Relaxed structures from a DFT study of an adatom of H on free-standing monolayer h-BN

They can include metastable forms and reference structures, such as a clean host or a free molecule. Learned potentials proposed many of the starting structures, and made any amorphous part.

A slab (B81HN81, net moment 1 μB), relaxed in HSE06:
163
Lattice="22.4557 0 0 -11.2278 19.4472 0 0 0 16" pbc="T T F"
N 2.497 1.441 6.149
B 0.002 0 6.185
B 2.497 0 6.156
B 4.993 0 6.17
B 7.488 0 6.222
B 19.963 0 6.247
N 0.002 1.441 6.177
N 4.993 1.441 6.165
N 7.488 1.441 6.22
N 19.963 1.441 6.24
B -1.246 2.161 6.209
B 1.249 2.161 6.162
B 3.745 2.161 6.157
B 6.24 2.161 6.194
N -1.246 3.602 6.214
N 1.249 3.602 6.171
N 3.745 3.602 6.167
N 6.24 3.602 6.204
B -2.493 4.322 6.25
B 0.002 4.322 6.198
B 2.497 4.322 6.176
B 4.993 4.322 6.193
B 7.488 4.322 6.244
N 0.002 5.763 6.216
N 2.497 5.763 6.199
N 4.993 5.763 6.217
B -1.245 6.483 6.246
B 1.25 6.483 6.219
B 3.745 6.483 6.221
N 1.25 7.923 6.248
N -7.483 14.405 6.236
N 12.478 14.406 6.249
B -8.731 15.126 6.225
B -6.235 15.126 6.228
N -8.731 16.566 6.193
N -6.235 16.566 6.2
N -3.74 16.566 6.241
N 11.23 16.566 6.221
B -9.978 17.286 6.192
B -7.483 17.286 6.182
B -4.988 17.287 6.21
B 9.982 17.287 6.237
N -9.978 18.727 6.169
N -7.483 18.727 6.16
N -4.988 18.727 6.194
N 9.982 18.727 6.217
B 9.982 0 6.29
B 12.477 0 6.342
B 17.468 0 6.313
N 9.982 1.441 6.292
N 12.477 1.441 6.344
N 17.468 1.441 6.309
B 8.735 2.161 6.259
B 11.23 2.161 6.322
B 16.22 2.161 6.333
B 18.715 2.161 6.276
N 8.735 3.602 6.268
N 11.23 3.602 6.328
N 16.22 3.602 6.334
N 18.715 3.602 6.278
B 9.982 4.322 6.305
B 12.477 4.322 6.346
B 14.973 4.322 6.348
B 17.468 4.322 6.309
N -2.493 5.762 6.26
N 7.487 5.762 6.263
N 9.982 5.762 6.316
N 12.477 5.762 6.35
N 14.973 5.762 6.349
N 17.468 5.762 6.313
B -3.74 6.483 6.291
B 6.24 6.483 6.252
B 8.735 6.483 6.298
B 11.23 6.483 6.337
B 16.22 6.483 6.332
N -3.74 7.923 6.297
N -1.245 7.923 6.265
N 3.745 7.923 6.253
N 6.24 7.923 6.279
N 8.735 7.923 6.313
N 11.23 7.923 6.34
N 13.725 7.923 6.347
N 16.22 7.923 6.329
B -4.988 8.643 6.312
B -2.493 8.643 6.286
B 0.002 8.643 6.267
B 2.497 8.644 6.264
B 4.992 8.643 6.279
B 7.487 8.643 6.305
B 9.982 8.643 6.329
B 12.478 8.644 6.341
B 14.973 8.644 6.334
N -4.988 10.084 6.306
N -2.493 10.084 6.294
N 0.002 10.084 6.29
N 2.497 10.084 6.295
N 4.992 10.084 6.307
N 7.487 10.084 6.32
N 9.982 10.084 6.329
N 12.478 10.084 6.329
N 14.973 10.084 6.319
B -6.236 10.804 6.303
B -3.74 10.804 6.297
B -1.245 10.804 6.297
B 1.25 10.804 6.303
B 3.745 10.804 6.313
B 6.24 10.804 6.321
B 8.735 10.804 6.325
B 11.23 10.804 6.322
B 13.725 10.804 6.313
N -6.236 12.245 6.281
N -3.74 12.245 6.289
N -1.245 12.245 6.305
N 1.25 12.245 6.323
N 3.745 12.245 6.334
N 6.24 12.245 6.334
N 8.735 12.245 6.322
N 11.23 12.245 6.303
N 13.725 12.245 6.287
B -7.483 12.965 6.268
B -4.988 12.965 6.273
B -2.493 12.965 6.294
B 0.002 12.965 6.319
B 2.497 12.965 6.336
B 4.992 12.965 6.34
B 7.488 12.965 6.327
B 9.983 12.965 6.303
B 12.478 12.965 6.28
N -4.988 14.406 6.251
N -2.493 14.406 6.286
N 0.002 14.406 6.325
N 2.497 14.406 6.349
N 4.992 14.406 6.348
N 7.488 14.406 6.322
N 9.983 14.406 6.282
B -3.74 15.126 6.259
B -1.245 15.126 6.304
B 1.25 15.126 6.34
B 6.24 15.126 6.334
B 8.735 15.126 6.293
B 11.23 15.126 6.25
N -1.246 16.567 6.299
N 1.25 16.566 6.344
N 6.24 16.567 6.329
N 8.735 16.566 6.275
B -2.493 17.287 6.265
B 0.002 17.287 6.323
B 4.993 17.287 6.343
B 7.488 17.287 6.297
N -2.493 18.727 6.257
N 0.002 18.727 6.322
N 4.993 18.727 6.341
N 7.488 18.727 6.286
B 14.973 0 6.351
N 14.973 1.441 6.351
B 13.725 2.161 6.352
N 13.725 3.602 6.354
B 13.725 6.483 6.351
B 3.745 15.126 6.352
N 3.745 16.566 6.356
B 2.497 17.287 6.353
N 2.497 18.727 6.355
H 10.945 19.414 9.851

A slab (B81HN81, net moment 1 μB), relaxed in HSE06:
163
Lattice="22.4557 0 0 -11.2278 19.4472 0 0 0 16" pbc="T T F"
N 12.475 1.44 6.245
B 11.227 2.161 6.24
B 13.723 2.161 6.246
N 11.227 3.601 6.219
N 13.723 3.601 6.227
B 9.98 4.321 6.222
B 12.475 4.321 6.212
B 14.97 4.321 6.239
N 7.485 5.762 6.239
N 9.98 5.762 6.204
N 12.475 5.762 6.199
N 14.97 5.762 6.225
B 8.732 6.482 6.214
B 11.227 6.482 6.197
B 13.723 6.482 6.209
B 16.218 6.482 6.245
N 6.237 7.923 6.236
N 8.732 7.923 6.209
N 11.227 7.923 6.199
N 13.723 7.923 6.212
N 16.218 7.923 6.242
B 4.99 8.643 6.247
B 7.485 8.643 6.222
B 9.98 8.643 6.209
B 12.475 8.643 6.214
B 14.97 8.643 6.234
N 4.99 10.084 6.242
N 7.485 10.084 6.23
N 9.98 10.084 6.23
N 12.475 10.084 6.238
B 6.237 10.804 6.242
B 8.732 10.804 6.243
B 7.485 0 6.333
B 9.98 0 6.281
B 12.475 0 6.262
B 14.97 0 6.283
B 17.465 0 6.336
N 7.485 1.44 6.315
N 9.98 1.44 6.263
N 14.97 1.44 6.271
N 17.465 1.44 6.327
B 6.237 2.161 6.334
B 8.732 2.161 6.275
B 16.218 2.161 6.289
B 18.712 2.161 6.35
N 6.237 3.601 6.306
N 8.732 3.601 6.25
N 16.218 3.601 6.271
N 18.712 3.601 6.33
B -2.496 4.322 6.343
B 4.99 4.321 6.319
B 7.484 4.321 6.264
B 17.465 4.321 6.291
N -2.496 5.762 6.317
N -0.001 5.762 6.339
N 2.495 5.762 6.327
N 4.99 5.762 6.288
N 17.465 5.762 6.273
B -3.743 6.482 6.288
B -1.248 6.482 6.318
B 1.247 6.482 6.32
B 3.742 6.482 6.295
B 6.237 6.482 6.253
N -3.743 7.923 6.275
N -1.248 7.923 6.294
N 1.247 7.923 6.292
N 3.742 7.923 6.269
B -4.991 8.643 6.261
B -2.496 8.643 6.281
B 0 8.643 6.286
B 2.495 8.643 6.273
N -4.991 10.084 6.269
N -2.496 10.084 6.276
N -0.001 10.083 6.272
N 2.495 10.083 6.259
N 14.97 10.084 6.254
B -6.238 10.804 6.274
B -3.743 10.804 6.279
B -1.248 10.804 6.275
B 1.247 10.804 6.264
B 3.742 10.804 6.25
B 11.227 10.804 6.251
B 13.722 10.804 6.263
N -6.238 12.244 6.303
N -3.743 12.244 6.293
N -1.248 12.244 6.277
N 1.247 12.244 6.262
N 3.742 12.244 6.254
N 6.237 12.245 6.259
N 8.732 12.245 6.275
N 11.227 12.244 6.292
N 13.722 12.244 6.302
B -7.486 12.965 6.323
B -4.991 12.965 6.312
B -2.496 12.965 6.292
B -0.001 12.965 6.272
B 2.495 12.965 6.26
B 4.99 12.965 6.264
B 7.485 12.965 6.282
B 9.98 12.965 6.304
B 12.475 12.965 6.32
N -4.991 14.405 6.337
N -2.496 14.405 6.304
N -0.001 14.405 6.276
N 2.495 14.405 6.267
N 4.99 14.405 6.281
N 7.485 14.405 6.313
N 9.98 14.405 6.346
B -3.743 15.125 6.328
B -1.248 15.125 6.292
B 1.247 15.125 6.272
B 3.742 15.125 6.278
B 6.237 15.125 6.307
B 8.732 15.125 6.346
N -3.743 16.566 6.34
N -1.248 16.566 6.295
N 1.247 16.566 6.274
N 3.742 16.566 6.286
N 6.237 16.566 6.327
B -2.496 17.286 6.316
B -0.001 17.286 6.28
B 2.495 17.286 6.277
B 4.99 17.286 6.308
N -2.496 18.727 6.311
N -0.001 18.727 6.272
N 2.495 18.727 6.271
N 4.99 18.727 6.31
B -0.001 0 6.431
B 2.495 0 6.43
B 4.99 0 6.392
B 19.96 0 6.395
N -0.001 1.441 6.425
N 2.495 1.441 6.421
N 4.99 1.441 6.377
N 19.96 1.441 6.388
B -1.248 2.161 6.399
B 1.247 2.161 6.415
B 3.742 2.161 6.389
N -1.248 3.601 6.377
N 1.247 3.602 6.389
N 3.742 3.601 6.361
B -0.001 4.322 6.37
B 2.495 4.322 6.361
N -7.486 14.405 6.361
N 12.475 14.405 6.364
B -8.733 15.125 6.382
B -6.238 15.125 6.364
B 11.227 15.125 6.375
N -8.733 16.566 6.415
N -6.238 16.566 6.387
N 8.732 16.566 6.376
N 11.227 16.565 6.41
B -9.981 17.286 6.425
B -7.486 17.286 6.411
B -4.99 17.286 6.368
B 7.485 17.286 6.359
B 9.98 17.286 6.405
N -9.981 18.727 6.439
N -7.485 18.727 6.42
N -4.99 18.727 6.369
N 7.484 18.727 6.369
N 9.979 18.727 6.419
H 11.143 17.912 9.803

A slab (B81HN81, charge -1), relaxed in r2SCAN+rVV10:
163
Lattice="22.4948 0 0 -11.2474 19.4811 0 0 0 16" pbc="T T F"
N -2.499 10.102 6.95
N 0 10.103 6.947
B -1.249 10.823 6.946
B 1.25 10.823 6.947
N -3.748 12.266 6.949
N -1.249 12.266 6.943
N 1.25 12.266 6.943
B -2.499 12.988 6.946
B 0 12.987 6.942
B 2.5 12.988 6.946
N -2.498 14.43 6.946
N 0 14.43 6.943
N 2.498 14.43 6.946
B -1.25 15.152 6.946
B 1.25 15.152 6.946
B 9.997 -0.001 6.968
B 12.499 -0.001 6.967
N 7.497 1.442 6.998
N 9.998 1.442 6.975
N 12.498 1.442 6.974
N 14.998 1.442 6.995
B 6.24 2.16 7.028
B 8.744 2.162 6.987
B 11.248 2.163 6.976
B 13.751 2.162 6.985
B 16.255 2.16 7.024
N 6.247 3.607 7.021
N 8.747 3.607 6.989
N 11.248 3.607 6.98
N 13.748 3.607 6.987
N 16.248 3.607 7.017
B -2.492 4.323 7.044
B 0 4.324 7.05
B 2.492 4.323 7.047
B 4.991 4.324 7.028
B 7.494 4.326 7
B 9.996 4.328 6.983
B 12.499 4.328 6.982
B 15.002 4.326 6.996
B 17.504 4.324 7.024
N -2.498 5.774 6.996
N 0 5.776 6.996
N 2.499 5.774 6.999
N 4.998 5.772 6.998
N 7.497 5.772 6.99
N 9.998 5.772 6.982
N 12.498 5.772 6.981
N 14.998 5.772 6.987
N 17.498 5.772 6.994
B -3.745 6.491 6.985
B -1.248 6.491 6.983
B 1.248 6.491 6.984
B 3.745 6.491 6.988
B 6.245 6.491 6.987
B 8.746 6.493 6.983
B 11.248 6.494 6.98
B 13.749 6.493 6.981
B 16.25 6.492 6.984
N -3.748 7.938 6.966
N -1.249 7.939 6.96
N 1.25 7.939 6.961
N 3.749 7.938 6.969
N 6.248 7.937 6.975
N 8.748 7.937 6.979
N 11.248 7.937 6.98
N 13.747 7.937 6.977
N 16.247 7.937 6.972
B -4.997 8.658 6.965
B -2.498 8.657 6.958
B 0 8.657 6.955
B 2.499 8.657 6.96
B 4.997 8.658 6.968
B 7.497 8.659 6.976
B 9.997 8.66 6.981
B 12.498 8.66 6.98
B 14.998 8.659 6.973
N -4.998 10.102 6.959
N 2.499 10.102 6.951
N 4.998 10.102 6.961
N 7.498 10.102 6.973
N 9.998 10.102 6.986
N 12.497 10.102 6.985
N 14.997 10.102 6.971
B -6.248 10.825 6.965
B -3.748 10.823 6.952
B 3.749 10.823 6.954
B 6.248 10.825 6.967
B 8.748 10.827 6.984
B 11.248 10.828 6.994
B 13.747 10.827 6.982
N -6.247 12.266 6.965
N 3.748 12.266 6.95
N 6.248 12.266 6.966
N 8.748 12.267 6.993
N 11.248 12.268 7.015
N 13.747 12.267 6.992
B -7.499 12.992 6.983
B -4.999 12.989 6.957
B 4.999 12.989 6.958
B 7.499 12.992 6.984
B 9.999 12.997 7.022
B 12.497 12.997 7.021
N -7.496 14.43 6.994
N -4.996 14.429 6.959
N 4.997 14.429 6.959
N 7.497 14.43 6.995
B -8.749 15.162 7.042
B -6.25 15.155 6.981
B -3.75 15.152 6.955
B 3.75 15.152 6.954
B 6.25 15.155 6.981
B 8.75 15.162 7.042
N -6.245 16.593 6.995
N -3.747 16.594 6.961
N -1.249 16.594 6.951
N 1.249 16.594 6.951
N 3.747 16.594 6.96
N 6.245 16.593 6.993
B -7.503 17.319 7.048
B -5.002 17.316 6.983
B -2.5 17.316 6.959
B 0 17.316 6.954
B 2.501 17.316 6.959
B 5.002 17.316 6.982
B 7.503 17.319 7.047
N -4.997 18.758 6.998
N -2.499 18.759 6.968
N 0 18.759 6.961
N 2.499 18.759 6.967
N 4.998 18.758 6.996
B -6.257 19.478 7.046
B -3.753 19.479 6.988
B 3.754 19.479 6.985
B 6.258 19.478 7.043
N 4.998 1.442 7.067
N 17.497 1.442 7.063
B 3.733 2.155 7.121
B 18.762 2.155 7.117
N -1.249 3.612 7.077
N 1.249 3.612 7.078
N 3.748 3.607 7.067
N 18.748 3.607 7.063
N 9.997 14.432 7.061
N 12.498 14.432 7.06
B 11.248 15.17 7.115
N -8.744 16.593 7.075
N 8.744 16.593 7.074
N -7.495 18.757 7.077
N 7.495 18.757 7.075
N 2.5 1.443 7.223
N 19.995 1.443 7.219
B -1.228 2.154 7.21
B 1.228 2.154 7.212
N 11.248 16.594 7.218
B -9.995 17.34 7.209
B 9.996 17.34 7.209
B -8.767 19.467 7.211
B 8.768 19.467 7.209
N 0 1.466 7.329
N -9.978 18.748 7.328
N 9.978 18.748 7.329
B 0 -0.001 7.814
H 0.001 -0.002 9.058

A slab (B81HN81, charge -1), relaxed in HSE06:
163
Lattice="22.4557 0 0 -11.2278 19.4472 0 0 0 16" pbc="T T F"
B 9.979 -0.001 6.943
B 12.477 -0.001 6.944
N -3.742 7.923 6.948
N -1.247 7.925 6.94
N 1.247 7.925 6.939
N 3.742 7.923 6.947
B -4.988 8.643 6.945
B -2.494 8.642 6.932
B 0 8.642 6.926
B 2.494 8.642 6.931
B 4.988 8.643 6.943
N -4.99 10.084 6.931
N -2.495 10.084 6.912
N 0 10.085 6.904
N 2.495 10.084 6.911
N 4.99 10.084 6.93
B -6.237 10.806 6.945
B -3.742 10.804 6.917
B -1.247 10.804 6.901
B 1.247 10.804 6.901
B 3.742 10.804 6.916
B 6.237 10.806 6.943
N -6.237 12.245 6.948
N -3.742 12.245 6.911
N -1.247 12.245 6.892
N 1.247 12.245 6.892
N 3.742 12.245 6.911
N 6.237 12.245 6.947
B -4.991 12.967 6.932
B -2.495 12.965 6.901
B 0 12.965 6.89
B 2.495 12.965 6.9
B 4.991 12.967 6.931
N -4.989 14.405 6.939
N -2.494 14.405 6.903
N 0 14.405 6.892
N 2.494 14.405 6.903
N 4.989 14.405 6.939
B -3.744 15.126 6.926
B -1.248 15.126 6.9
B 1.248 15.126 6.9
B 3.744 15.126 6.926
N -3.741 16.565 6.939
N -1.247 16.566 6.91
N 1.247 16.566 6.911
N 3.741 16.565 6.939
B -2.497 17.286 6.931
B 0 17.286 6.916
B 2.497 17.286 6.931
N -2.495 18.726 6.946
N 0 18.726 6.93
N 2.495 18.726 6.947
B 7.48 -0.002 6.979
B 14.975 -0.002 6.98
N 7.484 1.439 6.993
N 9.98 1.44 6.956
N 12.476 1.44 6.956
N 14.972 1.439 6.994
B 6.229 2.156 7.033
B 8.729 2.158 6.975
B 11.228 2.159 6.958
B 13.727 2.158 6.976
B 16.227 2.156 7.034
N 6.236 3.6 7.022
N 8.732 3.601 6.978
N 11.228 3.601 6.965
N 13.724 3.601 6.98
N 16.22 3.6 7.024
B 4.982 4.316 7.033
B 7.48 4.319 6.992
B 9.979 4.32 6.969
B 12.477 4.32 6.97
B 14.976 4.319 6.994
B 17.474 4.316 7.035
N -2.494 5.763 7.002
N 0 5.765 7.003
N 2.494 5.763 7.001
N 4.989 5.761 6.993
N 7.484 5.762 6.978
N 9.98 5.762 6.968
N 12.476 5.762 6.969
N 14.972 5.762 6.98
N 17.467 5.762 6.995
B -3.738 6.479 6.981
B -1.246 6.479 6.98
B 1.246 6.479 6.98
B 3.739 6.479 6.98
B 6.234 6.48 6.975
B 8.731 6.482 6.969
B 11.228 6.482 6.968
B 13.725 6.482 6.971
B 16.222 6.48 6.977
N 6.237 7.923 6.956
N 8.732 7.923 6.964
N 11.228 7.923 6.969
N 13.724 7.923 6.966
N 16.219 7.923 6.958
B 7.484 8.644 6.958
B 9.98 8.646 6.97
B 12.476 8.646 6.97
B 14.972 8.644 6.959
N 7.485 10.085 6.956
N 9.98 10.085 6.979
N 12.476 10.085 6.979
N 14.971 10.085 6.957
B 8.733 10.809 6.975
B 11.228 10.81 6.993
B 13.723 10.809 6.976
N 8.733 12.246 6.993
N 11.228 12.247 7.023
N 13.723 12.246 6.994
B -7.486 12.97 6.98
B 7.486 12.97 6.98
B 9.981 12.975 7.033
B 12.475 12.975 7.033
N -7.484 14.406 7.001
N 7.484 14.406 7.001
B -6.239 15.129 6.98
B 6.24 15.129 6.979
N -6.235 16.564 7.002
N 6.235 16.565 7.002
B -4.994 17.286 6.979
B 4.994 17.286 6.98
N -4.99 18.726 7
N 4.99 18.726 7.001
N 4.989 1.439 7.084
N 17.467 1.439 7.085
B 3.727 2.152 7.146
B 18.729 2.152 7.147
N -1.247 3.605 7.11
N 1.247 3.605 7.109
N 3.741 3.601 7.084
N 18.715 3.601 7.086
B -2.487 4.315 7.065
B 0 4.316 7.075
B 2.487 4.315 7.064
N 9.98 14.407 7.084
N 12.476 14.407 7.085
B -8.734 15.136 7.064
B 8.734 15.136 7.064
B 11.228 15.144 7.146
N -8.729 16.565 7.109
N 8.729 16.565 7.109
B -7.49 17.289 7.074
B 7.49 17.289 7.074
N -7.482 18.724 7.109
N 7.482 18.724 7.109
B -6.247 19.444 7.064
B 6.247 19.444 7.065
N 2.496 1.441 7.261
N 19.96 1.441 7.262
B -1.226 2.152 7.256
B 1.226 2.152 7.256
N 11.228 16.565 7.261
B -9.977 17.31 7.255
B 9.978 17.31 7.256
B -8.752 19.433 7.255
B 8.752 19.433 7.256
N 0 1.464 7.384
N -9.96 18.715 7.384
N 9.96 18.715 7.384
B 0 0 7.868
H 0 0 9.11

A slab (B81HN81, charge -2, net moment 1 μB), relaxed in r2SCAN+rVV10:
163
Lattice="22.4948 0 0 -11.2474 19.4811 0 0 0 16" pbc="T T F"
N -1.249 7.939 6.947
N 1.25 7.939 6.946
B -2.498 8.657 6.943
B 0 8.658 6.937
B 2.498 8.658 6.942
N -4.998 10.102 6.944
N -2.499 10.102 6.928
N 0 10.102 6.921
N 2.499 10.102 6.926
N 4.998 10.102 6.942
B -3.749 10.823 6.933
B -1.249 10.823 6.92
B 1.25 10.823 6.919
B 3.749 10.823 6.931
N -3.748 12.266 6.928
N -1.249 12.266 6.914
N 1.249 12.266 6.913
N 3.748 12.266 6.926
B -4.999 12.989 6.943
B -2.499 12.988 6.92
B 0 12.987 6.912
B 2.5 12.988 6.919
B 4.999 12.989 6.941
N -4.997 14.43 6.948
N -2.498 14.43 6.922
N 0 14.43 6.913
N 2.499 14.43 6.92
N 4.997 14.43 6.945
B -3.75 15.152 6.938
B -1.25 15.152 6.92
B 1.25 15.152 6.919
B 3.75 15.152 6.936
N -3.747 16.594 6.947
N -1.249 16.594 6.927
N 1.249 16.594 6.927
N 3.748 16.594 6.945
B -2.5 17.316 6.943
B 0 17.316 6.932
B 2.501 17.316 6.941
N 0 18.759 6.943
B 7.494 -0.002 6.983
B 9.997 -0.001 6.954
B 12.499 -0.001 6.954
B 15.001 -0.002 6.982
N 7.497 1.442 6.995
N 9.997 1.442 6.965
N 12.498 1.442 6.965
N 14.998 1.442 6.995
B 6.24 2.16 7.031
B 8.745 2.162 6.981
B 11.248 2.163 6.967
B 13.751 2.162 6.981
B 16.255 2.16 7.03
N 6.247 3.607 7.022
N 8.747 3.607 6.985
N 11.248 3.607 6.974
N 13.748 3.607 6.985
N 16.248 3.607 7.022
B 4.991 4.324 7.03
B 7.494 4.327 6.997
B 9.996 4.328 6.978
B 12.499 4.328 6.979
B 15.001 4.327 6.997
B 17.504 4.324 7.031
N -2.498 5.774 6.998
N 0 5.776 6.996
N 2.499 5.774 6.997
N 4.997 5.772 6.994
N 7.497 5.772 6.985
N 9.997 5.772 6.978
N 12.498 5.772 6.978
N 14.998 5.772 6.986
N 17.498 5.772 6.996
B -3.745 6.491 6.983
B -1.248 6.491 6.979
B 1.248 6.491 6.978
B 3.746 6.491 6.982
B 6.245 6.492 6.981
B 8.746 6.493 6.978
B 11.248 6.494 6.978
B 13.749 6.493 6.979
B 16.25 6.492 6.982
N -3.748 7.937 6.956
N 3.749 7.937 6.955
N 6.248 7.937 6.964
N 8.748 7.937 6.973
N 11.248 7.937 6.978
N 13.747 7.937 6.975
N 16.247 7.937 6.966
B -4.997 8.658 6.955
B 4.997 8.658 6.953
B 7.497 8.659 6.967
B 9.997 8.66 6.978
B 12.498 8.66 6.979
B 14.998 8.659 6.968
N 7.498 10.102 6.964
N 9.998 10.102 6.985
N 12.497 10.102 6.986
N 14.997 10.102 6.966
B -6.248 10.824 6.955
B 6.248 10.825 6.953
B 8.748 10.827 6.981
B 11.248 10.828 6.997
B 13.747 10.827 6.982
N -6.248 12.266 6.957
N 6.248 12.266 6.954
N 8.748 12.267 6.994
N 11.247 12.268 7.022
N 13.747 12.267 6.996
B -7.499 12.992 6.983
B 7.499 12.992 6.981
B 9.998 12.997 7.03
B 12.497 12.997 7.031
N -7.496 14.43 6.999
N 7.497 14.43 6.996
B -6.25 15.154 6.98
B 6.25 15.155 6.977
N -6.245 16.593 6.997
N 6.246 16.593 6.995
B -5.002 17.316 6.98
B 5.002 17.316 6.978
N -4.998 18.758 6.998
N -2.499 18.759 6.956
N 2.499 18.759 6.955
N 4.998 18.758 6.996
N 4.998 1.442 7.076
N 17.497 1.442 7.075
B 3.734 2.156 7.135
B 18.761 2.156 7.134
N -1.249 3.612 7.092
N 1.249 3.612 7.091
N 3.747 3.607 7.075
N 18.748 3.607 7.076
B -2.492 4.323 7.054
B 0 4.324 7.06
B 2.492 4.323 7.054
N 9.997 14.432 7.075
N 12.498 14.432 7.076
B -8.749 15.161 7.055
B 8.749 15.161 7.053
B 11.247 15.17 7.135
N -8.744 16.593 7.093
N 8.744 16.593 7.091
B -7.503 17.319 7.061
B 7.503 17.319 7.059
N -7.495 18.757 7.093
N 7.495 18.757 7.091
B -6.257 19.478 7.055
B 6.257 19.478 7.053
N 2.501 1.444 7.244
N 19.995 1.443 7.244
B -1.228 2.155 7.235
B 1.228 2.155 7.235
N 11.247 16.594 7.244
B -9.995 17.34 7.235
B 9.995 17.34 7.234
B -8.767 19.467 7.235
B 8.767 19.467 7.234
N 0 1.466 7.357
N -9.978 18.748 7.358
N 9.978 18.748 7.357
B 0 0 7.843
H -0.001 0 9.088

A slab (B81HN81, charge +1, net moment 2 μB), relaxed in HSE06:
163
Lattice="22.4557 0 0 -11.2278 19.4472 0 0 0 16" pbc="T T F"
B 12.475 -0.001 6.148
B 14.97 0.001 6.142
N 12.475 1.441 6.147
N 14.97 1.441 6.142
B 13.724 2.161 6.143
B 16.217 2.16 6.147
N 13.723 3.601 6.144
N 16.218 3.601 6.148
B 12.475 4.321 6.147
B 14.97 4.323 6.145
N 12.475 5.762 6.147
N 14.97 5.762 6.147
B 13.724 6.482 6.147
N 13.723 7.923 6.149
B 4.989 12.964 6.148
N 2.495 14.405 6.147
N 4.99 14.405 6.144
B 3.742 15.127 6.143
B 6.239 15.125 6.146
N 1.248 16.566 6.149
N 3.743 16.566 6.141
N 6.238 16.566 6.146
B 2.496 17.286 6.143
B 4.989 17.286 6.143
N 2.495 18.727 6.142
N 4.99 18.727 6.143
B 0 0.001 6.188
B 2.496 0 6.198
B 4.989 -0.001 6.198
B 7.485 0.001 6.187
B 9.981 0 6.166
B 17.467 0 6.15
B 19.96 -0.001 6.169
N 0 1.441 6.19
N 2.495 1.441 6.198
N 4.99 1.441 6.198
N 7.485 1.441 6.186
N 9.98 1.441 6.165
N 17.466 1.441 6.152
N 19.961 1.441 6.172
B -1.246 2.161 6.183
B 1.247 2.16 6.196
B 3.742 2.162 6.199
B 6.239 2.161 6.193
B 8.732 2.16 6.175
B 11.228 2.162 6.155
B 18.713 2.162 6.163
N -1.248 3.601 6.185
N 1.248 3.601 6.197
N 3.743 3.601 6.199
N 6.238 3.601 6.19
N 8.733 3.601 6.172
N 11.228 3.601 6.153
N 18.713 3.601 6.165
B -2.496 4.321 6.175
B 0 4.323 6.191
B 2.496 4.321 6.197
B 4.989 4.321 6.193
B 7.485 4.323 6.179
B 9.981 4.321 6.161
B 17.467 4.321 6.157
N -2.495 5.762 6.175
N 0 5.762 6.189
N 2.495 5.762 6.193
N 4.99 5.762 6.188
N 7.485 5.762 6.174
N 9.98 5.762 6.158
N 17.466 5.762 6.158
B -3.743 6.483 6.167
B -1.246 6.482 6.181
B 1.247 6.482 6.189
B 3.742 6.483 6.188
B 6.239 6.482 6.178
B 8.732 6.482 6.164
B 11.228 6.483 6.151
B 16.217 6.482 6.153
N -3.743 7.923 6.167
N -1.248 7.923 6.178
N 1.248 7.923 6.182
N 3.743 7.923 6.179
N 6.238 7.923 6.17
N 8.733 7.923 6.159
N 11.228 7.923 6.151
N 16.218 7.923 6.156
B -4.989 8.643 6.163
B -2.496 8.642 6.172
B 0 8.644 6.177
B 2.496 8.643 6.177
B 4.989 8.642 6.171
B 7.485 8.644 6.162
B 9.981 8.643 6.154
B 12.475 8.642 6.151
B 14.97 8.644 6.154
N -4.99 10.084 6.166
N -2.495 10.084 6.171
N 0 10.084 6.171
N 2.495 10.084 6.168
N 4.99 10.084 6.162
N 7.485 10.084 6.156
N 9.98 10.084 6.153
N 12.475 10.084 6.155
N 14.97 10.084 6.16
B -6.238 10.803 6.166
B -3.743 10.805 6.17
B -1.246 10.804 6.17
B 1.247 10.803 6.166
B 3.742 10.805 6.16
B 6.239 10.804 6.156
B 8.732 10.803 6.154
B 11.228 10.805 6.156
B 13.724 10.804 6.16
N -6.238 12.245 6.173
N -3.743 12.245 6.173
N -1.248 12.245 6.168
N 1.248 12.245 6.159
N 3.743 12.245 6.152
N 6.238 12.245 6.15
N 8.733 12.245 6.153
N 11.228 12.245 6.16
N 13.723 12.245 6.168
B -7.486 12.966 6.175
B -4.989 12.965 6.177
B -2.496 12.964 6.171
B 0 12.966 6.162
B 2.496 12.965 6.153
B 7.485 12.966 6.151
B 9.981 12.965 6.159
B 12.475 12.964 6.168
N -7.485 14.405 6.184
N -4.99 14.405 6.183
N -2.495 14.405 6.173
N 0 14.405 6.159
N 7.485 14.405 6.15
N 9.98 14.405 6.163
N 12.475 14.405 6.176
B -8.732 15.125 6.185
B -6.238 15.125 6.188
B -3.743 15.127 6.18
B -1.246 15.125 6.166
B 1.247 15.125 6.151
B 8.732 15.125 6.158
B 11.228 15.127 6.173
N -8.733 16.566 6.192
N -6.238 16.566 6.194
N -3.743 16.566 6.184
N -1.248 16.566 6.166
N 8.733 16.566 6.162
N 11.228 16.566 6.18
B -9.981 17.286 6.189
B -7.486 17.287 6.196
B -4.989 17.286 6.192
B -2.496 17.286 6.176
B 0 17.287 6.157
B 7.485 17.287 6.155
B 9.981 17.286 6.173
N -9.98 18.727 6.193
N -7.485 18.727 6.199
N -4.99 18.727 6.194
N -2.495 18.727 6.177
N 0 18.727 6.156
N 7.485 18.727 6.157
N 9.98 18.727 6.177
H 10.953 19.412 9.859
